Relaxed structures from a DFT study of S substituting for Si at the coincidence interface of Si-terminated CoSi2(111) with Si-terminated 3C-SiC(111)

They can include metastable forms and reference structures, such as a clean host or a free molecule. Learned potentials proposed many of the starting structures, and made any amorphous part.

A periodic cell (C52Co36SSi123), relaxed in r2SCAN with the first 53 atoms held:
212
Lattice="11.2757 0 0 -5.6379 9.765 0 0 0 22.6216" pbc="T T T"
Co 0.56 2.131 0.224
Co 3.724 2.077 0.18
Co 7.621 2.184 0.18
Co 5.58 5.506 0.18
Co -4.067 8.218 0.224
Co 3.518 9.182 0.224
Co -1.726 5.23 0.847
Co 1.977 5.653 0.847
Co -0.24 8.648 0.847
Si 2.005 0.775 1.145
Si 9.608 1.346 1.145
Si 5.312 7.645 1.145
Si 5.624 1.184 1.162
Si 0.259 4.25 1.183
Si 3.857 4.306 1.162
Si 7.444 4.276 1.162
Si -2.081 7.419 1.183
Si 1.834 7.861 1.183
Si 0.004 0 19.827
Si 6.062 1.487 19.945
Si 0.769 2.977 19.949
Si 3.901 3.776 19.945
Si 6.963 4.503 19.945
Si -3.438 7.615 19.949
Si 2.681 8.939 19.949
Si 2.999 0.852 20.002
Si 9.044 2.169 20.002
Si -1.332 5.279 19.962
Si 1.738 5.97 19.962
Si 4.882 6.745 20.002
Si -0.395 8.283 19.962
C -0.994 3.494 20.524
C 2.13 4.197 20.493
C -3.062 5.826 20.493
C 3.115 7.154 20.524
C -2.11 8.883 20.524
C 0.944 9.508 20.493
C 9.593 0.386 20.564
C 1.181 1.268 20.564
C 4.352 2.074 20.629
C 7.309 2.729 20.629
C 5.264 4.963 20.629
C 0.004 6.51 20.604
C 6.151 8.112 20.564
Si 5.642 3.255 22.177
Si 0.004 0 22.281
Si 2.08 3.745 22.298
Si -3.429 6.095 22.298
Si 1.361 9.69 22.298
Si -1.45 3.329 22.35
Si 3.486 6.842 22.35
Si -2.024 9.36 22.35
Si 0.004 6.51 22.529
Si 0.164 2.147 2.628
Si 3.754 2.147 2.613
Si 7.558 2.176 2.609
Si 5.627 5.452 2.611
Si -3.849 8.572 2.63
Si 3.717 8.832 2.62
Si 1.891 5.366 2.994
Si -1.897 5.459 2.995
Si 0.071 8.707 2.989
Co 1.939 0.988 3.433
Co 5.679 1.127 3.434
Co 9.481 1.188 3.409
Co 7.486 4.353 3.426
Co 5.527 7.613 3.405
Co -1.875 7.65 3.445
Co -0.007 4.3 3.481
Co 3.791 4.292 3.454
Co 1.944 7.582 3.452
Si 7.602 0.064 4.25
Si 5.663 3.257 4.245
Si 7.447 6.547 4.243
Si 0.009 0.002 4.285
Si 3.8 0.029 4.31
Si 1.912 3.175 4.298
Si 9.371 3.269 4.304
Si 0.016 6.517 4.307
Si 3.785 6.479 4.309
Si 5.629 7.628 5.75
Si 1.879 1.058 5.784
Si 5.658 1.078 5.753
Si 9.438 1.101 5.755
Si 0.021 4.343 5.791
Si 3.775 4.365 5.775
Si 7.542 4.351 5.753
Si -1.884 7.6 5.76
Si 1.894 7.634 5.763
Co 7.536 0.011 6.546
Co 5.662 3.264 6.513
Co -3.744 6.526 6.531
Co -1.84 3.278 6.577
Co 1.895 3.285 6.644
Co 0.003 6.529 6.562
Co 3.755 6.559 6.586
Co -1.876 9.729 6.587
Co -5.628 9.761 6.643
Si 3.834 2.13 7.172
Si 7.545 2.192 7.237
Si 5.645 5.439 7.217
Si -0.011 2.144 7.341
Si -1.866 5.44 7.347
Si 1.888 5.532 7.295
Si -3.766 8.657 7.403
Si 0.015 8.689 7.354
Si 3.758 8.728 7.409
Si 7.46 0.033 8.828
Si -1.776 3.279 8.839
Si 5.645 3.272 8.784
S 1.945 3.412 8.849
Si -3.724 6.466 8.809
Si 0.003 6.521 8.819
Si 3.729 6.613 8.851
Si -1.927 9.718 8.851
Si 0.027 0.029 8.958
Co 3.678 2.209 9.393
Co 5.623 5.474 9.434
Co 7.567 2.201 9.455
Co 0.267 2.266 9.795
Co -1.82 5.405 9.757
Co 1.895 5.512 9.78
Co -0.075 8.654 9.757
Co -3.84 8.506 9.896
Co 3.676 8.86 9.884
Si 5.635 1.166 10.138
Si 7.458 4.364 10.149
Si 3.849 4.357 10.197
Si -1.899 7.541 10.196
Si 1.841 7.674 10.193
Si 2.045 0.916 10.324
Si 9.489 1.317 10.263
Si 0.033 4.42 10.265
Si 5.463 7.531 10.297
Si 0.784 2.954 12.332
Si -1.355 5.288 12.287
Si 1.745 5.93 12.272
Si -3.465 7.622 12.335
Si -0.375 8.295 12.27
Si 2.702 8.943 12.333
Si 6.061 1.486 12.438
Si 6.96 4.496 12.447
Si 3.009 0.788 12.477
Si 9.092 2.193 12.456
Si 3.902 3.763 12.471
Si 4.832 6.753 12.47
Si 5.639 9.735 12.629
C 0.008 6.507 12.922
C -0.92 3.506 13.004
C 2.132 4.199 13.002
C -3.055 5.819 12.99
C 3.063 7.194 13.007
C -2.126 8.804 13.014
C 0.937 9.499 12.984
C 9.553 0.458 13.108
C 1.262 1.25 13.1
C 4.331 2.015 13.066
C 7.367 2.728 13.055
C 5.233 4.998 13.07
C 6.102 8.018 13.125
Si 0.006 6.506 14.847
Si 7.374 2.738 14.947
Si -0.885 3.512 14.903
Si 2.149 4.244 14.91
Si -3.025 5.779 14.905
Si 3.041 7.227 14.905
Si -2.141 8.771 14.907
Si 0.89 9.493 14.899
Si 9.537 0.474 14.987
Si 1.287 1.26 14.985
Si 4.335 2.005 14.956
Si 5.221 5.003 14.958
Si 6.097 8.007 14.996
C 4.787 0.248 15.543
C 8.67 4.009 15.539
C 0.421 4.761 15.513
C 3.472 5.491 15.546
C -1.714 7.016 15.514
C 1.308 7.74 15.512
C 7.802 0.981 15.562
C -0.456 1.761 15.552
C 2.595 2.511 15.563
C 5.644 3.248 15.564
C 6.529 6.253 15.569
C 4.341 8.478 15.554
C -3.874 9.275 15.554
Si 4.766 0.251 17.449
Si -0.459 1.758 17.433
Si 5.643 3.251 17.448
Si 8.68 3.993 17.447
Si 0.421 4.763 17.421
Si -1.715 7.018 17.421
Si 1.307 7.742 17.42
Si 4.348 8.48 17.434
Si -3.877 9.283 17.434
Si 7.798 0.966 17.455
Si 2.583 2.527 17.455
Si 3.482 5.512 17.45
Si 6.545 6.261 17.459
C 0.827 3.011 18.047
C -3.435 7.543 18.048
C 2.62 8.969 18.047
C -5.634 9.763 17.974
C 3.026 0.794 18.081
C 6.059 1.496 18.061
C 9.079 2.216 18.08
C 3.913 3.769 18.06
C 6.955 4.491 18.061
C -1.303 5.266 18.056
C 1.732 5.997 18.056
C 4.822 6.747 18.082
C -0.417 8.259 18.056

A periodic cell (C52Co36SSi123), relaxed in r2SCAN with the first 53 atoms held:
212
Lattice="11.2757 0 0 -5.6379 9.765 0 0 0 22.6216" pbc="T T T"
Co 0.56 2.131 0.224
Co 3.724 2.077 0.18
Co 7.621 2.184 0.18
Co 5.58 5.506 0.18
Co -4.067 8.218 0.224
Co 3.518 9.182 0.224
Co -1.726 5.23 0.847
Co 1.977 5.653 0.847
Co -0.24 8.648 0.847
Si 2.005 0.775 1.145
Si 9.608 1.346 1.145
Si 5.312 7.645 1.145
Si 5.624 1.184 1.162
Si 0.259 4.25 1.183
Si 3.857 4.306 1.162
Si 7.444 4.276 1.162
Si -2.081 7.419 1.183
Si 1.834 7.861 1.183
Si 0.004 0 19.827
Si 6.062 1.487 19.945
Si 0.769 2.977 19.949
Si 3.901 3.776 19.945
Si 6.963 4.503 19.945
Si -3.438 7.615 19.949
Si 2.681 8.939 19.949
Si 2.999 0.852 20.002
Si 9.044 2.169 20.002
Si -1.332 5.279 19.962
Si 1.738 5.97 19.962
Si 4.882 6.745 20.002
Si -0.395 8.283 19.962
C -0.994 3.494 20.524
C 2.13 4.197 20.493
C -3.062 5.826 20.493
C 3.115 7.154 20.524
C -2.11 8.883 20.524
C 0.944 9.508 20.493
C 9.593 0.386 20.564
C 1.181 1.268 20.564
C 4.352 2.074 20.629
C 7.309 2.729 20.629
C 5.264 4.963 20.629
C 0.004 6.51 20.604
C 6.151 8.112 20.564
Si 5.642 3.255 22.177
Si 0.004 0 22.281
Si 2.08 3.745 22.298
Si -3.429 6.095 22.298
Si 1.361 9.69 22.298
Si -1.45 3.329 22.35
Si 3.486 6.842 22.35
Si -2.024 9.36 22.35
Si 0.004 6.51 22.529
Si 0.163 2.137 2.625
Si 3.746 2.144 2.61
Si 7.546 2.173 2.615
Si 5.623 5.453 2.609
Si -3.863 8.563 2.621
Si 3.709 8.828 2.622
Si 1.871 5.372 2.991
Si -1.922 5.486 2.992
Si 0.05 8.709 2.996
Co 1.941 0.966 3.429
Co 9.475 1.188 3.403
Co -0.039 4.309 3.446
Co 3.778 4.3 3.431
Co 7.478 4.351 3.428
Co 5.515 7.611 3.409
Co 5.657 1.126 3.458
Co 1.926 7.585 3.453
Co -1.897 7.671 3.481
Si 7.594 0.063 4.245
Si 5.645 3.269 4.24
Si 0 0 4.286
Si 1.896 3.17 4.25
Si 9.363 3.268 4.303
Si -0.002 6.513 4.308
Si 3.768 6.477 4.304
Si 7.429 6.543 4.253
Si 3.787 0.033 4.375
Si 9.436 1.1 5.749
Si 1.867 1.052 5.777
Si 5.638 1.083 5.784
Si 0.012 4.334 5.762
Si 7.542 4.337 5.755
Si 3.759 4.367 5.752
Si -1.892 7.597 5.795
Si 1.889 7.605 5.766
Si 5.6 7.615 5.754
Co 7.534 0.004 6.531
Co 1.876 3.262 6.541
Co 5.654 3.269 6.506
Co -3.755 6.504 6.544
Co 11.269 0.002 6.647
Co -1.83 3.261 6.575
Co 0 6.504 6.563
Co 3.735 6.537 6.585
Co -1.9 9.729 6.71
Si 3.781 2.227 7.174
Si 7.543 2.189 7.221
Si 5.622 5.431 7.235
Si 0.059 8.652 7.3
Si 0.036 2.166 7.396
Si -1.871 5.411 7.354
Si 1.879 5.434 7.357
Si -3.851 8.611 7.353
Si 3.745 8.703 7.399
Si 7.437 0.021 8.81
Si -1.77 3.237 8.836
Si 5.644 3.239 8.779
Si 1.927 3.291 8.821
Si 7.537 6.432 8.828
Si -0.02 6.514 8.82
Si 3.711 6.579 8.851
S -2.014 9.657 8.904
Si 5.625 9.756 8.954
Co 3.759 2.026 9.394
Co 7.589 2.197 9.439
Co 5.596 5.424 9.451
Co -1.793 5.332 9.781
Co 1.874 5.519 9.767
Co -0.174 8.671 9.768
Co 3.629 8.816 9.844
Co 0.188 2.175 9.879
Co -3.814 8.517 9.85
Si 3.778 4.231 10.145
Si 5.747 1.181 10.189
Si 0.094 4.338 10.196
Si 7.46 4.337 10.159
Si 1.775 7.677 10.179
Si 1.972 0.973 10.342
Si 9.429 1.26 10.277
Si -1.928 7.414 10.275
Si 5.465 7.514 10.262
Si 0.771 2.956 12.34
Si -1.362 5.289 12.264
Si 1.742 5.947 12.258
Si -0.388 8.312 12.274
Si 2.702 8.948 12.326
Si 3.902 3.774 12.448
Si 4.837 6.766 12.449
Si -3.449 7.629 12.363
Si 3.022 0.8 12.477
Si 6.072 1.502 12.473
Si 9.082 2.204 12.455
Si 6.956 4.506 12.453
Si 0.009 0.011 12.615
C 0.001 6.515 12.911
C -0.928 3.514 13.002
C 2.127 4.209 12.988
C -3.055 5.823 12.999
C 3.068 7.203 12.998
C -2.125 8.822 13.026
C 0.938 9.504 12.989
C 9.554 0.469 13.1
C 1.281 1.269 13.113
C 4.334 2.027 13.069
C 7.371 2.743 13.073
C 5.228 5.01 13.06
C 6.104 8.043 13.1
Si 0.004 6.513 14.839
Si -0.888 3.521 14.902
Si 2.148 4.253 14.901
Si -3.025 5.785 14.909
Si 3.043 7.234 14.897
Si -2.14 8.783 14.917
Si 0.892 9.498 14.904
Si 9.539 0.483 14.982
Si 1.295 1.272 14.992
Si 4.336 2.016 14.958
Si 7.376 2.749 14.958
Si 5.218 5.012 14.95
Si 6.097 8.02 14.984
C 4.79 0.258 15.547
C -0.455 1.768 15.549
C 8.671 4.017 15.546
C 0.42 4.768 15.509
C 3.471 5.499 15.54
C -1.714 7.024 15.514
C 1.309 7.744 15.508
C 4.343 8.486 15.547
C 7.804 0.987 15.563
C 2.598 2.523 15.566
C 5.644 3.259 15.564
C 6.527 6.264 15.562
C -3.875 9.283 15.555
Si -0.459 1.763 17.432
Si 5.643 3.258 17.448
Si 0.421 4.767 17.418
Si 3.482 5.517 17.447
Si -1.714 7.022 17.422
Si 1.307 7.744 17.418
Si 4.348 8.485 17.43
Si -3.878 9.287 17.435
Si 4.767 0.256 17.451
Si 7.799 0.969 17.455
Si 2.584 2.534 17.457
Si 8.681 3.998 17.451
Si 6.544 6.268 17.455
C 0.003 0.001 17.974
C 0.827 3.015 18.046
C -3.435 7.547 18.047
C 2.621 8.972 18.046
C 3.026 0.798 18.081
C 6.06 1.501 18.061
C 9.079 2.22 18.08
C 3.913 3.774 18.061
C 6.955 4.496 18.06
C -1.302 5.27 18.057
C 1.732 6 18.055
C 4.821 6.752 18.08
C -0.416 8.263 18.056

A periodic cell (C52Co36SSi123), relaxed in r2SCAN with the first 53 atoms held:
212
Lattice="11.2757 0 0 -5.6379 9.765 0 0 0 22.6216" pbc="T T T"
Co 0.56 2.131 0.224
Co 3.724 2.077 0.18
Co 7.621 2.184 0.18
Co 5.58 5.506 0.18
Co -4.067 8.218 0.224
Co 3.518 9.182 0.224
Co -1.726 5.23 0.847
Co 1.977 5.653 0.847
Co -0.24 8.648 0.847
Si 2.005 0.775 1.145
Si 9.608 1.346 1.145
Si 5.312 7.645 1.145
Si 5.624 1.184 1.162
Si 0.259 4.25 1.183
Si 3.857 4.306 1.162
Si 7.444 4.276 1.162
Si -2.081 7.419 1.183
Si 1.834 7.861 1.183
Si 0.004 0 19.827
Si 6.062 1.487 19.945
Si 0.769 2.977 19.949
Si 3.901 3.776 19.945
Si 6.963 4.503 19.945
Si -3.438 7.615 19.949
Si 2.681 8.939 19.949
Si 2.999 0.852 20.002
Si 9.044 2.169 20.002
Si -1.332 5.279 19.962
Si 1.738 5.97 19.962
Si 4.882 6.745 20.002
Si -0.395 8.283 19.962
C -0.994 3.494 20.524
C 2.13 4.197 20.493
C -3.062 5.826 20.493
C 3.115 7.154 20.524
C -2.11 8.883 20.524
C 0.944 9.508 20.493
C 9.593 0.386 20.564
C 1.181 1.268 20.564
C 4.352 2.074 20.629
C 7.309 2.729 20.629
C 5.264 4.963 20.629
C 0.004 6.51 20.604
C 6.151 8.112 20.564
Si 5.642 3.255 22.177
Si 0.004 0 22.281
Si 2.08 3.745 22.298
Si -3.429 6.095 22.298
Si 1.361 9.69 22.298
Si -1.45 3.329 22.35
Si 3.486 6.842 22.35
Si -2.024 9.36 22.35
Si 0.004 6.51 22.529
Si 0.153 2.147 2.629
Si 3.747 2.143 2.606
Si 7.551 2.171 2.607
Si 5.624 5.451 2.607
Si -3.852 8.56 2.628
Si 3.706 8.821 2.629
Si 1.874 5.372 2.998
Si -1.92 5.456 2.998
Si 0.05 8.699 2.998
Co 1.932 0.972 3.403
Co 5.667 1.124 3.432
Co 9.473 1.184 3.403
Co 3.782 4.297 3.432
Co 7.471 4.342 3.433
Co 5.518 7.608 3.403
Co -0.029 4.315 3.481
Co -1.884 7.635 3.48
Co 1.919 7.58 3.479
Si 7.591 0.066 4.247
Si 1.906 3.16 4.247
Si 5.641 3.253 4.243
Si 7.427 6.537 4.247
Si 3.785 0.029 4.307
Si 9.362 3.26 4.306
Si 3.776 6.475 4.305
Si -5.634 9.764 4.277
Si 0.002 6.509 4.359
Si 1.868 1.046 5.748
Si 9.44 1.093 5.749
Si 5.612 7.626 5.749
Si 5.632 1.089 5.753
Si 0.013 4.325 5.794
Si 3.768 4.346 5.753
Si 7.521 4.331 5.754
Si -1.897 7.593 5.792
Si 1.889 7.612 5.793
Co 7.533 0.007 6.536
Co 1.883 3.24 6.536
Co 5.641 3.255 6.517
Co 7.507 6.518 6.536
Co 0.004 0 6.629
Co -1.841 3.25 6.585
Co 3.747 6.544 6.584
Co -1.898 9.736 6.585
Co 0.002 6.511 6.673
Si 3.774 2.157 7.232
Si 7.527 2.184 7.232
Si 5.625 5.422 7.231
Si -1.939 5.39 7.293
Si 1.945 5.387 7.292
Si 0.007 8.752 7.292
Si 0.036 2.155 7.396
Si -3.783 8.659 7.397
Si 3.76 8.715 7.396
Si 7.465 0.001 8.816
Si -1.783 3.258 8.85
Si 1.909 3.304 8.816
Si 5.64 3.255 8.793
Si -3.729 6.462 8.816
Si 3.711 6.59 8.849
Si 0.003 0 8.928
S 0.002 6.511 8.857
Si -1.921 9.682 8.85
Co 3.752 2.135 9.448
Co 7.553 2.181 9.447
Co 5.614 5.449 9.447
Co -1.743 5.412 9.746
Co 1.826 5.547 9.746
Co -0.075 8.571 9.746
Co 0.187 2.146 9.86
Co -3.868 8.531 9.862
Co 3.69 8.852 9.86
Si 5.667 1.101 10.137
Si 3.762 4.31 10.137
Si 7.494 4.355 10.137
Si 2.045 0.961 10.283
Si 9.424 1.287 10.281
Si 0.09 4.273 10.262
Si 5.453 7.516 10.281
Si -1.977 7.553 10.262
Si 1.897 7.704 10.261
Si -1.345 5.297 12.273
Si 1.729 5.949 12.273
Si -0.373 8.286 12.273
Si 6.06 1.487 12.438
Si 0.77 2.955 12.358
Si 3.901 3.778 12.438
Si 6.964 4.502 12.438
Si -3.458 7.625 12.357
Si 2.7 8.952 12.357
Si 3.007 0.805 12.46
Si 9.082 2.199 12.459
Si 4.836 6.763 12.46
Si 0.005 0.001 12.591
C 0.004 6.511 12.933
C -0.931 3.514 13.01
C 2.128 4.211 12.989
C -3.049 5.821 12.989
C 3.066 7.199 13.01
C -2.123 8.819 13.01
C 0.933 9.5 12.989
C 9.555 0.466 13.107
C 1.27 1.262 13.108
C 4.33 2.027 13.055
C 7.362 2.734 13.055
C 5.234 5.006 13.055
C 6.101 8.039 13.107
Si 4.335 2.015 14.947
Si 7.37 2.744 14.947
Si -0.891 3.519 14.907
Si 2.149 4.252 14.904
Si 5.221 5.008 14.947
Si -3.025 5.782 14.904
Si 0.004 6.511 14.852
Si 3.042 7.231 14.907
Si -2.139 8.781 14.907
Si 0.888 9.497 14.904
Si 9.54 0.48 14.985
Si 1.29 1.268 14.985
Si 6.096 8.019 14.985
C 4.787 0.257 15.542
C 8.666 4.014 15.542
C 0.42 4.765 15.513
C 3.473 5.496 15.542
C -1.716 7.023 15.513
C 1.308 7.744 15.513
C 7.802 0.985 15.56
C -0.456 1.767 15.551
C 2.596 2.52 15.56
C 5.642 3.256 15.561
C 6.528 6.261 15.56
C 4.342 8.483 15.551
C -3.874 9.281 15.551
Si 4.765 0.256 17.449
Si -0.46 1.762 17.433
Si 5.642 3.256 17.446
Si 8.678 3.996 17.448
Si 0.421 4.765 17.421
Si 3.482 5.515 17.449
Si -1.716 7.022 17.421
Si 1.307 7.745 17.421
Si 4.348 8.483 17.432
Si -3.877 9.286 17.432
Si 7.798 0.969 17.454
Si 2.584 2.532 17.454
Si 6.544 6.266 17.454
C 0.004 0 17.974
C 0.827 3.014 18.046
C -3.436 7.546 18.046
C 2.621 8.972 18.046
C 3.025 0.797 18.08
C 6.059 1.5 18.06
C 9.079 2.219 18.08
C 3.913 3.772 18.06
C 6.953 4.495 18.06
C -1.303 5.269 18.055
C 1.732 5.999 18.055
C 4.821 6.75 18.08
C -0.418 8.263 18.055

A slab (C52Co36SSi123), relaxed in r2SCAN with the first 53 atoms held:
212
Lattice="11.2757 0 0 -5.6379 9.765 0 0 0 33.52" pbc="T T F"
Si 0.004 0 13.895
Si 6.061 1.487 14.012
Si 0.769 2.977 14.017
Si 3.901 3.776 14.012
Si 6.963 4.503 14.012
Si -1.332 5.278 14.03
Si 1.738 5.97 14.03
Si -3.438 7.615 14.017
Si -0.395 8.283 14.03
Si 2.681 8.939 14.017
Si 2.999 0.852 14.07
Si 9.044 2.168 14.07
Si 4.882 6.745 14.07
C 9.593 0.386 14.632
C 1.181 1.268 14.632
C -0.994 3.494 14.591
C 2.13 4.197 14.561
C -3.062 5.826 14.561
C 3.115 7.154 14.591
C 6.151 8.112 14.632
C -2.11 8.883 14.591
C 0.944 9.508 14.561
C 4.352 2.074 14.696
C 7.309 2.729 14.696
C 5.264 4.963 14.696
C 0.004 6.51 14.671
Si 5.642 3.255 16.244
Si 0.004 0 16.348
Si -1.45 3.329 16.417
Si 2.08 3.745 16.365
Si -3.429 6.095 16.365
Si 3.485 6.842 16.417
Si -2.024 9.36 16.417
Si 1.361 9.69 16.365
Si 0.004 6.51 16.596
Co 0.56 2.131 16.913
Co 3.724 2.077 16.869
Co 7.621 2.183 16.869
Co 5.58 5.505 16.869
Co -4.067 8.218 16.913
Co 3.518 9.182 16.913
Co -1.726 5.23 17.536
Co 1.977 5.653 17.536
Co -0.24 8.648 17.536
Si 2.005 0.775 17.835
Si 9.608 1.346 17.835
Si 5.312 7.645 17.835
Si 5.624 1.184 17.851
Si 0.259 4.25 17.872
Si 3.857 4.306 17.851
Si 7.444 4.276 17.851
Si -2.081 7.419 17.872
Si 1.834 7.861 17.872
S 4.774 0.271 4.852
Si 9.114 2.239 6.442
Si 0.887 3.023 6.444
Si -1.314 5.261 6.44
Si 3.906 3.76 6.527
Si 6.922 4.509 6.467
Si 1.748 6.028 6.451
Si 4.774 6.758 6.49
Si -3.46 7.502 6.515
Si 2.597 9.014 6.518
Si -5.625 9.747 6.455
Si 3.164 0.717 6.574
Si 5.979 1.415 6.582
Si -0.46 8.386 6.575
C 1.369 1.24 6.972
C 7.33 2.705 6.984
C -0.862 3.506 7.043
C -0.015 6.573 6.972
C 9.554 0.497 7.067
C 2.167 4.275 7.08
C 5.206 5.008 7.102
C -3.034 5.741 7.084
C 3.04 7.265 7.082
C 6.084 8.006 7.081
C 4.33 2.027 7.204
C -2.179 8.745 7.187
C 0.887 9.509 7.201
Si 9.549 0.493 8.977
Si 1.324 1.256 8.959
Si 7.362 2.731 8.974
Si -0.864 3.506 8.951
Si 2.168 4.274 8.99
Si 5.213 5.014 9.008
Si -3.029 5.747 8.992
Si -0.005 6.531 8.961
Si 3.041 7.258 8.991
Si 6.082 8.01 8.99
Si 4.33 2.022 9.079
Si -2.174 8.752 9.063
Si 0.878 9.505 9.077
C -0.425 1.755 9.549
C 7.816 0.996 9.614
C 2.587 2.523 9.615
C 5.651 3.26 9.619
C 8.675 3.983 9.576
C 0.424 4.774 9.563
C 3.477 5.516 9.611
C 6.523 6.26 9.606
C -1.727 7 9.608
C 1.304 7.746 9.611
C 4.345 8.503 9.583
C -3.901 9.279 9.597
C 4.764 0.251 9.655
Si 7.809 0.977 11.521
Si -0.446 1.755 11.47
Si 2.576 2.531 11.521
Si 5.65 3.259 11.517
Si 8.681 3.98 11.509
Si 0.42 4.767 11.491
Si 3.487 5.522 11.524
Si 6.54 6.269 11.514
Si -1.721 7.011 11.514
Si 1.308 7.741 11.516
Si 4.351 8.493 11.485
Si -3.895 9.29 11.495
Si 4.755 0.255 11.551
C -0.001 0.004 12.031
C 3.014 0.797 12.142
C 6.064 1.501 12.12
C 9.093 2.216 12.127
C 0.825 3.014 12.096
C 3.914 3.772 12.113
C 6.959 4.496 12.114
C -1.305 5.26 12.114
C 1.733 5.996 12.121
C 4.821 6.758 12.133
C -3.442 7.549 12.102
C -0.421 8.258 12.128
C 2.623 8.976 12.101
Si 0.161 2.141 19.319
Si 3.756 2.135 19.302
Si 7.552 2.179 19.302
Si 5.616 5.442 19.304
Si -3.856 8.555 19.319
Si 3.709 8.829 19.316
Si 1.873 5.355 19.684
Si -1.924 5.455 19.686
Si 0.064 8.69 19.684
Co 1.941 0.961 20.085
Co 5.682 1.126 20.116
Co 9.477 1.196 20.084
Co 3.788 4.275 20.128
Co 7.454 4.346 20.13
Co 1.945 7.571 20.149
Co 5.506 7.601 20.084
Co -0.038 4.291 20.161
Co -1.89 7.645 20.153
Si 7.595 0.057 20.928
Si 1.901 3.156 20.942
Si 7.429 6.537 20.941
Si -5.634 9.759 20.921
Si 3.809 0.035 20.986
Si 5.642 3.245 20.969
Si 9.339 3.273 21
Si 3.778 6.441 21
Si 0.005 6.502 21.007
Si 1.887 1.048 22.443
Si 9.427 1.097 22.441
Si 5.614 7.597 22.438
Si 5.655 1.089 22.455
Si -0.002 4.321 22.5
Si 3.768 4.322 22.476
Si 7.506 4.341 22.478
Si -1.884 7.596 22.486
Si 1.901 7.585 22.483
Co 1.889 3.222 23.223
Co 5.642 3.249 23.249
Co 7.504 6.519 23.224
Co -1.859 9.762 23.247
Co 1.909 9.762 23.199
Co 5.643 9.754 23.229
Co 9.378 3.253 23.267
Co 0.005 6.516 23.259
Co 3.763 6.487 23.267
Si -0.003 2.163 24.024
Si 3.769 2.155 24.029
Si 7.516 2.153 24.031
Si -1.88 5.431 24.046
Si 1.873 5.402 24.046
Si 5.643 5.415 24.043
Si -3.745 8.684 24.035
Si 0.023 8.686 24.033
Si 3.763 8.668 24.036
Si 1.921 3.221 25.541
Si 5.641 3.256 25.542
Si -3.757 6.507 25.541
Si -1.873 9.75 25.533
Si 1.895 9.754 25.498
Si 5.638 9.758 25.544
Si 9.359 3.229 25.563
Si 0.004 6.545 25.557
Si 3.755 6.502 25.562
Co 3.812 2.133 26.304
Co 7.466 2.124 26.308
Co 0.005 2.179 26.301
Co -1.869 5.415 26.325
Co 1.865 5.396 26.326
Co 5.644 5.42 26.332
Co -3.758 8.674 26.326
Co 0.019 8.735 26.311
Co 3.756 8.679 26.333
Si 1.855 1.092 26.936
Si 9.43 1.097 26.941
Si 3.735 4.346 26.945
Si 7.547 4.346 26.949
Si -0.006 4.331 26.97
Si 1.885 7.543 26.956
Si -1.873 7.563 26.953
Si 5.639 7.592 26.988
